Relaxed structures from a DFT study of F on O's site in amorphous In-Zn oxide (In:Zn = 2:1)

They can include metastable forms and reference structures, such as a clean host or a free molecule. Learned potentials proposed many of the starting structures, and made any amorphous part.

A periodic cell (FIn48O95Zn24, charge +1), relaxed in r2SCAN:
168
Lattice="13.0111 0 0 0 13.0111 0 0 0 13.0111" pbc="T T T"
O 4.914 6.254 0.146
In 12.111 8.133 0.156
Zn 1.634 6.386 0.34
O 8.18 6.516 0.251
O 5.597 9.019 0.343
In 1.944 9.658 0.276
O 7.785 2.75 0.447
O 4.157 3.575 0.52
In 11.906 4.085 0.639
O 11.002 2.024 0.756
In 2.001 12.827 0.779
O 12.733 6.065 0.934
In 2.045 3.176 0.952
O 2.713 7.925 1.132
O 12.989 12.647 1.173
Zn 5.979 3.139 1.3
O 9.897 4.52 1.416
In 6.443 7.2 1.374
O 10.645 11.105 1.37
O 3.139 11.172 1.361
O 6.843 11.277 1.356
Zn 6.614 0.187 1.465
Zn 5.004 10.469 1.463
O 0.334 9.438 1.591
In 9.284 9.497 1.639
O 10.784 8.04 1.766
O 6.393 4.974 1.919
O 2.188 5.123 1.877
O 2.445 1.43 2.006
In 9.243 2.497 1.995
In 9.499 6.447 2.007
In 4.222 5.411 2.127
O 0.191 3.291 2.218
O 8.324 0.623 2.525
In 12.317 1.357 2.474
O 8.03 7.937 2.619
Zn 9.601 12.26 2.58
O 5.88 1.637 2.654
Zn 1.594 8.309 2.74
In 12.419 11.008 2.678
Zn 0.384 5.374 2.779
O 4.981 7.214 2.915
In 3.948 1.888 3.37
O 5.015 10.431 3.397
Zn 3.054 11.274 3.374
O 9.076 10.519 3.522
O 11.282 12.646 3.473
O 10.643 2.284 3.629
O 8.189 3.417 3.744
O 4.563 3.991 3.83
Zn 6.57 4.611 3.781
In 7.038 10.6 3.751
O 1.077 11.784 3.843
O 0.718 7.029 3.869
O 2.57 9.411 3.979
O 9.87 6.194 4.066
O 3.745 12.977 4.258
In 7.341 1.48 4.366
O 12.202 4.891 4.394
In 4.593 8.617 4.422
O 12.068 9.494 4.409
In 10.186 4.121 4.566
Zn 8.145 7.439 4.645
O 12.925 1.441 4.654
In 11.672 7.272 4.677
O 2.477 2.418 4.809
O 6.789 12.304 4.978
In 0.588 3.434 5.064
O 6.843 8.895 5.083
Zn 10.253 9.952 5.112
In 1.718 0.458 5.247
In 10.865 0.718 5.19
O 6.969 5.883 5.199
In 1.057 10.258 5.312
In 1.85 6.815 5.683
O 8.855 1.083 5.841
O 6.285 2.622 5.837
O 3.938 7.229 5.836
In 3.863 3.796 5.87
O 9.803 8.123 5.877
In 4.723 12.047 5.88
O 1.976 4.815 5.982
O 10.045 11.51 6.18
O 2.543 11.726 6.221
O 4.648 10.02 6.3
O 9.526 3.753 6.513
In 7.496 4.286 6.513
O 1.69 8.704 6.547
O 12.683 7.036 6.568
Zn 5.68 6.574 6.684
In 8.132 12.285 6.716
Zn 6.411 9.402 6.936
O 12.665 3.5 6.96
O 12.995 10.681 7.151
O 11.2 0.709 7.275
O 1.237 0.853 7.321
O 3.869 2.246 7.302
O 5.082 4.803 7.284
O 5.878 12.898 7.457
Zn 0.078 8.709 7.638
In 3.483 8.695 7.627
In 9.4 7.148 7.691
In 12.627 5.346 7.754
O 7.639 6.052 7.813
In 5.791 1.964 7.885
In 11.354 11.692 7.859
In 9.419 2.094 7.952
O 5.469 8.072 8.041
O 7.418 10.664 7.962
In 1.809 11.952 8.14
In 12.636 1.878 8.23
O 7.479 3.164 8.434
O 10.736 5.786 8.434
O 2.602 6.808 8.495
O 8.582 0.221 8.633
Zn 2.676 1.925 8.687
Zn 3.865 5.304 8.75
O 2.486 10.105 8.987
O 10.952 2.473 9.407
O 9.441 8.26 9.441
Zn 8.432 9.914 9.447
O 10.392 10.776 9.399
In 6.553 12.201 9.354
O 3.013 0.123 9.533
O 12.93 8.578 9.516
In 7.101 4.975 9.559
O 0.216 12.193 9.592
O 0.993 2.215 9.761
O 0.131 5.462 9.832
O 5.807 1.14 9.98
O 3.406 3.77 9.988
Zn 5.464 7.856 9.994
O 5.297 5.918 10.056
In 1.688 7.248 10.307
Zn 11.074 9.035 10.304
Zn 9.588 12.422 10.258
In 10.97 5.598 10.458
In 0.519 10.336 10.523
Zn 3.615 10.3 10.55
Zn 1.293 0.458 10.655
In 1.43 4.018 10.734
O 8.736 5.63 10.715
O 7.003 8.766 10.676
O 7.932 11.502 10.767
O 3.681 8.369 10.866
O 5.178 11.351 10.9
F 8.809 1.741 11.023
In 4.251 0.255 11.263
O 6.575 3.967 11.412
O 10.972 13.005 11.441
In 10.904 2.012 11.506
In 8.657 7.669 11.484
In 6.854 1.931 11.637
O 10.853 7.364 11.608
In 4.487 4.766 11.709
O 2.409 5.69 11.691
O 2.076 11.033 11.762
O 10.672 4.081 11.862
O 11.955 10.038 11.911
O 2.455 0.931 12.138
O 0.955 8.133 12.07
In 6.876 10.344 12.202
O 0.567 3.345 12.488
In 8.486 4.554 12.576
Zn 4.119 7.894 12.665
O 8.687 9.386 12.718
O 5.688 0.7 12.799
Zn 11.487 11.761 12.77

A periodic cell (FIn48O95Zn24, charge +1), relaxed in HSE06:
168
Lattice="13.0111 0 0 0 13.0111 0 0 0 13.0111" pbc="T T T"
In 12.109 8.122 0.132
O 4.913 6.264 0.166
O 8.176 6.524 0.256
In 1.928 9.685 0.295
O 7.789 2.77 0.436
Zn 1.635 6.39 0.363
O 5.632 9.006 0.364
O 4.151 3.62 0.522
In 11.922 4.08 0.601
O 10.993 2.035 0.736
In 2.031 12.881 0.84
O 12.73 6.061 0.933
In 2.059 3.22 0.97
O 2.683 7.955 1.134
O 6.798 11.354 1.164
Zn 5.964 3.132 1.286
O 0.036 12.722 1.285
Zn 6.611 0.234 1.423
O 9.907 4.53 1.379
In 6.446 7.194 1.387
Zn 5.034 10.501 1.439
O 10.631 11.111 1.386
O 3.137 11.195 1.365
O 0.314 9.475 1.59
In 9.278 9.484 1.636
O 10.771 8.042 1.71
O 6.38 4.967 1.933
O 2.2 5.141 1.912
O 2.515 1.493 2.007
In 9.247 2.512 1.975
In 9.522 6.443 1.993
In 4.233 5.402 2.132
O 0.181 3.298 2.182
O 8.324 0.643 2.514
In 12.313 1.384 2.474
O 8.052 7.905 2.626
Zn 9.582 12.26 2.604
O 5.885 1.645 2.677
Zn 1.548 8.327 2.743
In 12.436 11.067 2.658
Zn 0.368 5.352 2.791
O 4.983 7.2 2.92
In 3.967 1.885 3.416
O 5.074 10.394 3.368
Zn 3.07 11.267 3.377
O 9.033 10.504 3.499
O 11.263 12.644 3.493
O 10.651 2.29 3.607
O 8.217 3.416 3.73
Zn 6.576 4.586 3.786
O 4.561 3.977 3.857
O 0.698 7.025 3.877
In 7.038 10.545 3.883
O 1.074 11.777 3.879
O 9.935 6.179 4.039
O 2.571 9.418 3.965
O 3.754 12.959 4.27
In 7.369 1.49 4.354
O 12.23 4.838 4.429
In 4.569 8.608 4.398
O 12.07 9.475 4.412
In 10.203 4.115 4.558
Zn 8.165 7.402 4.646
O 12.931 1.448 4.656
In 11.686 7.268 4.712
O 2.486 2.387 4.855
O 6.787 12.284 5.016
In 0.606 3.414 5.127
O 6.85 8.841 5.127
Zn 10.26 9.929 5.097
In 10.883 0.748 5.177
O 6.997 5.854 5.205
In 1.709 0.439 5.255
In 1.054 10.249 5.309
In 1.845 6.804 5.667
O 8.878 1.054 5.807
O 3.924 7.234 5.817
O 6.337 2.607 5.851
In 3.863 3.813 5.883
O 9.817 8.079 5.882
In 4.707 12.046 5.906
O 1.994 4.818 5.963
O 10.006 11.45 6.195
O 2.539 11.731 6.236
O 4.643 10.014 6.259
O 9.531 3.724 6.495
In 7.509 4.283 6.529
O 1.692 8.691 6.518
O 12.702 7.007 6.586
Zn 5.679 6.578 6.659
In 8.137 12.285 6.718
O 12.72 3.49 7.026
Zn 6.386 9.407 6.956
O 13 10.671 7.143
O 11.217 0.677 7.251
O 1.224 0.826 7.332
O 3.895 2.309 7.34
O 5.082 4.825 7.271
O 5.83 12.905 7.47
Zn 0.115 8.697 7.647
In 3.48 8.682 7.604
In 9.409 7.134 7.703
In 12.629 5.339 7.786
O 7.666 6.038 7.818
In 11.344 11.659 7.814
In 5.805 1.965 7.886
In 9.416 2.091 7.936
O 5.454 8.069 8.035
O 7.392 10.684 7.96
In 1.796 11.91 8.151
In 12.625 1.846 8.255
O 7.479 3.176 8.439
O 10.74 5.782 8.448
O 2.61 6.826 8.523
O 8.556 0.248 8.592
Zn 2.631 1.837 8.605
Zn 3.89 5.318 8.767
O 2.526 10.084 8.949
In 6.514 12.196 9.346
O 10.93 2.395 9.405
O 9.427 8.264 9.427
Zn 8.414 9.918 9.439
O 10.388 10.787 9.367
O 3.012 0.096 9.524
O 12.938 8.594 9.519
In 7.117 4.99 9.567
O 0.23 12.165 9.608
O 1.009 2.213 9.753
O 0.125 5.443 9.843
O 5.809 1.143 9.968
O 3.429 3.833 10.047
Zn 5.465 7.871 9.996
O 5.329 5.934 10.063
Zn 9.552 12.433 10.19
In 1.734 7.274 10.339
Zn 11.065 9.017 10.263
In 10.975 5.599 10.467
Zn 3.598 10.306 10.548
In 0.488 10.326 10.558
Zn 1.311 0.448 10.652
In 1.452 4.025 10.726
O 8.742 5.639 10.73
O 7.015 8.769 10.688
O 7.911 11.501 10.726
O 3.697 8.38 10.895
O 5.164 11.374 10.889
F 8.77 1.75 11.011
In 4.253 0.271 11.253
O 6.582 3.999 11.415
O 10.894 12.998 11.435
In 10.848 1.995 11.512
In 8.659 7.677 11.496
In 6.827 1.976 11.61
O 10.847 7.354 11.596
In 4.486 4.807 11.717
O 2.394 5.725 11.704
O 2.061 10.992 11.747
O 10.689 4.064 11.835
O 11.899 10.006 11.889
O 2.463 0.874 12.145
O 0.94 8.179 12.061
In 6.888 10.356 12.196
O 0.619 3.376 12.489
In 8.479 4.571 12.58
Zn 4.129 7.917 12.705
O 8.706 9.403 12.713
Zn 11.264 11.661 12.689
O 5.638 0.819 12.788

A periodic cell (FIn48O95Zn24, charge -1), relaxed in r2SCAN:
168
Lattice="13.0111 0 0 0 13.0111 0 0 0 13.0111" pbc="T T T"
O 4.994 6.254 0.112
In 12.138 8.16 0.132
O 8.131 6.742 0.287
O 5.552 9.093 0.333
In 2.001 9.695 0.303
Zn 1.668 6.324 0.408
O 7.66 2.728 0.638
O 4.168 3.637 0.598
In 11.931 4.018 0.593
In 2.061 12.89 0.779
O 11 2.051 0.886
O 12.76 6.073 0.937
Zn 5.696 2.525 0.997
O 2.705 7.92 1.101
In 2.099 3.232 1.157
Zn 6.937 0.116 1.341
O 9.832 4.578 1.257
O 0.086 12.751 1.301
In 6.433 7.389 1.441
O 3.164 11.211 1.391
O 10.681 11.163 1.35
Zn 5.025 10.543 1.499
O 6.915 11.17 1.507
O 0.361 9.466 1.586
In 9.29 9.561 1.618
O 10.79 8.092 1.716
O 6.615 5.186 1.867
O 2.591 1.441 2.039
In 9.254 2.539 2.014
O 2.273 5.191 1.997
In 9.522 6.49 1.96
In 4.367 5.367 2.079
O 0.215 3.354 2.34
In 12.318 1.396 2.509
In 12.484 11.082 2.626
Zn 9.657 12.28 2.603
O 8.409 0.647 2.663
O 5.897 1.45 2.687
O 8.07 8.039 2.655
Zn 1.589 8.293 2.729
Zn 0.365 5.39 2.797
O 4.946 7.238 2.911
O 4.999 10.449 3.444
Zn 3.043 11.279 3.398
In 4.038 1.846 3.465
O 9.125 10.54 3.535
O 11.325 12.646 3.515
O 10.664 2.323 3.714
Zn 6.663 4.616 3.696
In 7.062 10.597 3.732
O 8.206 3.416 3.77
O 4.678 3.981 3.8
O 0.709 7.035 3.877
O 1.094 11.786 3.896
O 9.864 6.216 4.017
O 2.549 9.399 3.977
O 3.726 12.957 4.327
In 7.338 1.464 4.373
In 4.57 8.627 4.431
O 12.089 9.466 4.426
O 12.175 4.935 4.472
In 10.158 4.159 4.603
Zn 8.165 7.444 4.638
O 12.963 1.457 4.685
In 11.674 7.257 4.71
O 2.515 2.426 4.828
O 6.801 12.264 5.019
In 0.583 3.452 5.079
O 6.843 8.888 5.065
Zn 10.284 9.942 5.09
In 10.888 0.735 5.2
O 6.975 5.895 5.196
In 1.731 0.466 5.309
In 1.05 10.249 5.328
In 1.851 6.819 5.683
In 3.886 3.809 5.846
O 3.933 7.222 5.83
O 8.862 1.078 5.87
O 6.254 2.56 5.864
O 1.999 4.82 5.939
O 9.813 8.085 5.899
In 4.724 11.996 5.891
O 10.051 11.475 6.189
O 4.629 9.978 6.306
O 2.538 11.721 6.276
O 9.441 3.825 6.515
In 7.384 4.297 6.546
O 12.69 7.024 6.603
O 1.701 8.698 6.564
Zn 5.673 6.597 6.668
In 8.15 12.241 6.709
Zn 6.408 9.367 6.907
O 12.705 3.506 7.011
O 5.091 4.824 7.241
O 0.003 10.672 7.164
O 11.235 0.668 7.261
O 1.218 0.866 7.382
O 3.85 2.333 7.365
O 5.795 12.867 7.482
Zn 0.078 8.708 7.641
In 9.389 7.064 7.688
In 3.486 8.689 7.667
In 9.329 2.086 7.845
In 12.633 5.35 7.819
In 5.751 1.922 7.94
O 7.632 5.999 7.909
O 7.398 10.632 7.921
In 11.374 11.673 7.85
O 5.484 8.056 8.043
In 1.833 11.959 8.2
In 12.564 1.887 8.299
O 7.433 3.145 8.437
O 10.736 5.759 8.505
O 2.649 6.808 8.512
O 8.541 0.203 8.612
Zn 2.603 1.947 8.686
Zn 3.889 5.273 8.753
O 2.548 10.119 9.015
O 10.765 2.469 9.291
O 10.39 10.727 9.348
In 6.522 12.165 9.336
O 9.424 8.203 9.429
Zn 8.407 9.835 9.384
O 3.059 0.175 9.549
O 12.93 8.592 9.508
In 7.172 4.878 9.692
O 0.257 12.163 9.652
O 0.944 2.224 9.805
O 0.202 5.523 9.848
O 5.955 1.128 10.01
O 3.349 3.792 10.019
Zn 5.475 7.796 9.993
O 5.335 5.857 10.051
Zn 9.554 12.36 10.191
In 1.692 7.244 10.313
Zn 11.07 9.005 10.261
In 10.91 5.545 10.538
In 0.512 10.305 10.612
Zn 3.639 10.345 10.606
O 7.931 11.362 10.628
Zn 1.323 0.465 10.693
O 6.993 8.708 10.703
In 1.372 4.02 10.812
O 3.714 8.387 10.856
O 8.719 5.519 10.954
O 5.195 11.413 10.984
O 10.893 0.081 11.329
In 4.356 0.416 11.259
In 10.261 2.076 11.366
O 6.478 3.839 11.499
In 8.682 7.661 11.483
In 7.412 1.74 11.616
O 10.871 7.366 11.598
O 11.238 3.906 11.658
In 4.464 4.735 11.695
O 2.422 5.741 11.726
O 2.088 11.075 11.796
O 11.851 10.054 11.891
O 0.956 8.304 11.994
O 2.523 0.962 12.135
In 6.906 10.344 12.174
Zn 4.128 7.863 12.643
Zn 11.146 11.755 12.611
O 0.768 3.406 12.655
O 8.743 9.458 12.673
O 5.728 0.92 12.804
F 8.273 13.007 12.844
In 7.8 4.709 12.998

A periodic cell (FIn48O95Zn24, charge -1), relaxed in HSE06:
168
Lattice="13.0111 0 0 0 13.0111 0 0 0 13.0111" pbc="T T T"
In 7.8 4.705 0.01
O 4.997 6.277 0.126
In 12.124 8.155 0.106
O 8.123 6.735 0.279
O 5.573 9.117 0.339
In 1.966 9.719 0.311
Zn 1.656 6.35 0.415
O 4.176 3.668 0.599
In 11.938 3.998 0.558
O 7.657 2.731 0.657
In 2.11 12.952 0.839
O 11.006 2.07 0.93
O 12.742 6.057 0.931
Zn 5.682 2.523 1.006
O 2.683 7.966 1.107
In 2.108 3.285 1.151
O 9.823 4.588 1.231
O 10.67 11.18 1.348
Zn 6.951 0.129 1.357
In 6.446 7.387 1.44
O 3.149 11.232 1.388
O 0.148 12.831 1.362
Zn 5.031 10.563 1.508
O 10.765 8.107 1.649
O 0.335 9.509 1.59
In 9.275 9.568 1.616
O 6.911 11.195 1.595
O 6.604 5.189 1.874
In 9.546 6.493 1.942
O 2.651 1.521 2.035
In 9.259 2.553 2.015
O 2.289 5.218 1.999
In 4.376 5.38 2.083
O 0.219 3.373 2.301
In 12.318 1.446 2.526
O 8.096 8.003 2.645
In 12.499 11.161 2.578
Zn 9.648 12.272 2.637
O 8.423 0.669 2.68
O 5.896 1.47 2.717
Zn 1.537 8.311 2.731
Zn 0.35 5.37 2.798
O 4.955 7.252 2.896
Zn 3.027 11.265 3.407
In 4.048 1.86 3.505
O 4.972 10.456 3.452
O 9.107 10.521 3.529
O 11.326 12.663 3.521
O 10.673 2.343 3.733
Zn 6.669 4.617 3.701
In 7.04 10.625 3.741
O 8.223 3.426 3.764
O 4.674 3.989 3.823
O 0.697 7.015 3.877
O 1.07 11.769 3.917
O 9.93 6.205 3.985
O 2.523 9.392 3.978
O 3.712 12.962 4.334
In 7.36 1.486 4.376
In 4.553 8.637 4.406
O 12.197 4.893 4.517
O 12.08 9.39 4.49
In 10.163 4.168 4.61
Zn 8.164 7.451 4.634
O 12.983 1.476 4.686
In 11.686 7.228 4.755
O 2.528 2.415 4.874
O 6.832 8.904 5.037
O 6.793 12.269 5.041
Zn 10.268 9.895 5.076
In 10.91 0.769 5.19
In 0.601 3.447 5.151
O 6.996 5.893 5.205
In 1.726 0.454 5.311
In 1.024 10.227 5.326
In 1.848 6.815 5.658
O 3.919 7.231 5.793
O 8.889 1.06 5.856
O 6.293 2.554 5.882
In 3.886 3.826 5.859
O 2.017 4.831 5.939
O 9.782 8.023 5.92
In 4.705 11.992 5.891
O 10.021 11.414 6.189
O 4.612 9.979 6.281
O 2.522 11.72 6.27
O 9.423 3.815 6.504
O 1.702 8.677 6.546
In 7.373 4.308 6.571
Zn 5.653 6.607 6.625
O 12.705 6.991 6.631
In 8.161 12.228 6.687
Zn 6.389 9.382 6.88
O 12.756 3.5 7.077
O 11.276 0.623 7.228
O 5.097 4.848 7.223
O 0.012 10.654 7.168
O 1.226 0.851 7.382
O 3.878 2.402 7.41
O 5.729 12.866 7.495
In 3.486 8.681 7.64
In 9.392 7.029 7.713
Zn 0.11 8.69 7.655
In 9.302 2.084 7.816
In 11.364 11.632 7.792
In 5.759 1.91 7.942
In 12.645 5.342 7.862
O 7.656 5.967 7.939
O 7.382 10.643 7.899
O 5.48 8.055 8.01
In 1.841 11.937 8.199
In 12.564 1.85 8.31
O 7.425 3.139 8.446
O 10.753 5.752 8.535
O 2.672 6.827 8.544
O 8.514 0.207 8.566
Zn 2.586 1.896 8.64
Zn 3.912 5.273 8.767
O 2.598 10.116 8.966
O 10.748 2.411 9.245
Zn 8.413 9.837 9.343
O 10.396 10.735 9.316
In 6.511 12.162 9.313
O 9.422 8.205 9.42
O 3.07 0.161 9.543
O 12.951 8.612 9.523
In 7.186 4.863 9.714
O 0.286 12.16 9.655
O 0.956 2.224 9.794
O 0.223 5.523 9.868
O 5.965 1.112 10.01
Zn 5.465 7.784 9.965
O 3.371 3.828 10.065
O 5.364 5.848 10.058
Zn 9.533 12.362 10.133
Zn 11.07 8.989 10.233
In 1.722 7.252 10.341
In 10.901 5.534 10.561
In 0.476 10.323 10.622
Zn 3.624 10.332 10.594
O 7.917 11.347 10.591
Zn 1.352 0.468 10.688
O 6.999 8.676 10.684
In 1.401 4.023 10.803
O 3.727 8.383 10.874
O 8.727 5.522 10.955
O 5.197 11.402 10.966
In 4.375 0.4 11.248
O 10.836 0.084 11.312
In 10.202 2.076 11.298
O 6.489 3.853 11.523
In 8.68 7.656 11.485
In 7.397 1.751 11.634
O 11.228 3.869 11.633
O 10.859 7.358 11.585
In 4.475 4.764 11.711
O 2.425 5.759 11.744
O 2.078 11.022 11.766
O 11.819 10.046 11.873
O 0.937 8.29 12.016
O 2.557 0.904 12.139
In 6.882 10.302 12.104
O 0.794 3.412 12.638
Zn 11.025 11.721 12.566
Zn 4.126 7.887 12.676
O 8.705 9.463 12.68
O 5.723 0.929 12.802
F 8.254 12.989 12.845

A periodic cell (In48O96Zn24), relaxed in r2SCAN:
168
Lattice="13.0111 0 0 0 13.0111 0 0 0 13.0111" pbc="T T T"
O 5.007 6.253 0.122
O 8.033 2.63 0.193
In 12.129 8.169 0.186
O 5.499 9.08 0.261
In 1.964 9.64 0.301
O 4.082 3.564 0.438
Zn 1.655 6.39 0.363
O 8.065 6.725 0.363
In 11.912 4.139 0.646
In 2.038 12.817 0.742
O 11.11 2.085 0.771
Zn 5.86 2.743 0.976
In 2.041 3.183 0.995
O 12.741 6.111 1.001
O 6.822 11.331 1.019
O 2.755 7.929 1.18
O 0.04 12.646 1.228
Zn 6.785 0.186 1.278
O 9.831 4.63 1.336
In 6.37 7.508 1.389
Zn 5.066 10.59 1.428
O 3.173 11.173 1.364
O 10.656 11.224 1.474
O 6.487 4.564 1.622
O 0.356 9.446 1.631
In 9.271 9.678 1.6
O 10.733 8.167 1.725
In 9.315 2.528 1.875
O 2.26 5.147 1.879
O 2.455 1.409 2.003
In 4.35 5.252 1.988
In 9.5 6.566 1.969
O 8.396 0.642 2.315
O 0.235 3.357 2.293
In 12.357 1.372 2.454
O 5.89 1.469 2.59
O 7.961 8.208 2.662
In 12.409 11.002 2.743
Zn 0.444 5.389 2.797
Zn 1.557 8.272 2.769
O 5.115 6.978 2.952
Zn 9.6 12.349 2.969
O 5.204 10.12 3.286
Zn 3.019 11.197 3.338
In 3.996 1.777 3.358
O 10.722 2.362 3.566
O 8.25 3.366 3.63
Zn 6.636 4.512 3.58
O 9.137 10.525 3.644
O 11.396 12.679 3.595
O 4.66 3.885 3.743
O 0.758 6.988 3.942
O 1.084 11.733 3.872
O 9.824 6.2 4.002
O 2.583 9.383 3.97
In 7.137 10.174 3.965
In 7.394 1.45 4.182
O 3.752 12.835 4.182
O 12.15 4.938 4.449
In 4.512 8.459 4.375
O 12.126 9.426 4.425
In 10.136 4.124 4.545
O 13.001 1.505 4.615
Zn 8.227 7.251 4.718
O 2.57 2.328 4.809
In 11.716 7.176 4.756
In 0.649 3.461 5.001
O 8.988 0.475 5.075
O 7.032 5.678 5.103
O 6.708 11.96 5.052
In 1.737 0.398 5.205
In 10.988 0.959 5.217
Zn 10.373 9.882 5.186
O 6.903 8.563 5.317
In 1.058 10.225 5.364
O 6.381 2.451 5.774
In 3.965 3.735 5.816
In 1.848 6.728 5.808
O 3.937 7.117 5.826
In 4.688 11.868 5.818
O 2.076 4.731 5.878
O 9.927 8.002 5.9
O 4.636 9.832 6.193
O 2.534 11.652 6.216
O 9.454 3.436 6.431
In 7.47 4.197 6.536
O 10.032 11.136 6.533
In 8.24 12.153 6.511
Zn 5.752 6.585 6.61
O 1.685 8.652 6.567
O 12.707 6.941 6.675
O 12.695 3.478 6.894
Zn 6.375 9.363 7.031
O 1.068 0.701 7.2
O 5.146 4.82 7.205
O 12.973 10.588 7.181
O 11.018 0.712 7.335
O 3.976 2.299 7.345
In 3.471 8.685 7.641
O 5.248 12.682 7.612
In 9.383 7.197 7.738
Zn 0.064 8.664 7.677
In 5.922 1.708 7.761
In 12.472 5.237 7.833
O 7.638 6.078 7.778
O 7.405 10.678 7.935
O 7.89 0.569 7.988
In 11.459 11.713 7.958
O 5.423 8.033 8.083
In 12.652 1.853 8.173
In 1.971 12.054 8.164
In 9.341 2.11 8.328
O 7.444 3.252 8.5
O 10.592 5.721 8.505
O 2.594 6.793 8.48
Zn 3.912 5.318 8.666
Zn 2.909 2.137 8.861
O 2.547 10.17 8.994
In 6.45 12.155 9.23
O 11.099 2.642 9.363
Zn 8.575 10.062 9.354
O 9.474 8.35 9.454
O 0.269 12.241 9.549
O 3.011 0.262 9.583
In 7.107 5.035 9.59
O 12.956 8.628 9.576
O 10.436 10.924 9.566
O 1.036 2.284 9.677
O 0.094 5.533 9.845
O 5.829 1.129 9.93
O 3.349 3.824 9.954
O 5.27 5.922 10.042
Zn 5.425 7.863 10.024
In 1.658 7.255 10.301
Zn 11.091 9.106 10.401
O 9 1.397 10.527
In 10.88 5.633 10.54
In 0.538 10.418 10.523
Zn 1.295 0.57 10.643
Zn 3.625 10.337 10.6
O 7.92 11.569 10.632
In 1.352 4.063 10.744
O 6.97 8.768 10.671
Zn 9.655 12.415 10.682
O 8.64 5.659 10.907
O 3.633 8.388 10.864
O 5.159 11.429 10.943
In 4.33 0.399 11.273
In 7.184 1.904 11.349
O 6.486 3.919 11.404
In 10.818 2.064 11.471
In 8.633 7.738 11.502
O 11.229 0.06 11.552
O 10.829 7.432 11.64
In 4.45 4.756 11.662
O 2.415 5.713 11.684
O 10.915 4.085 11.822
O 2.075 11.048 11.812
O 12.025 10.092 11.977
O 2.488 0.969 12.143
O 0.972 8.089 12.13
In 6.855 10.389 12.09
O 0.618 3.386 12.535
Zn 4.078 7.837 12.64
O 8.721 9.506 12.649
O 5.789 1.041 12.747
In 7.939 4.698 12.88
Zn 11.619 11.828 12.915
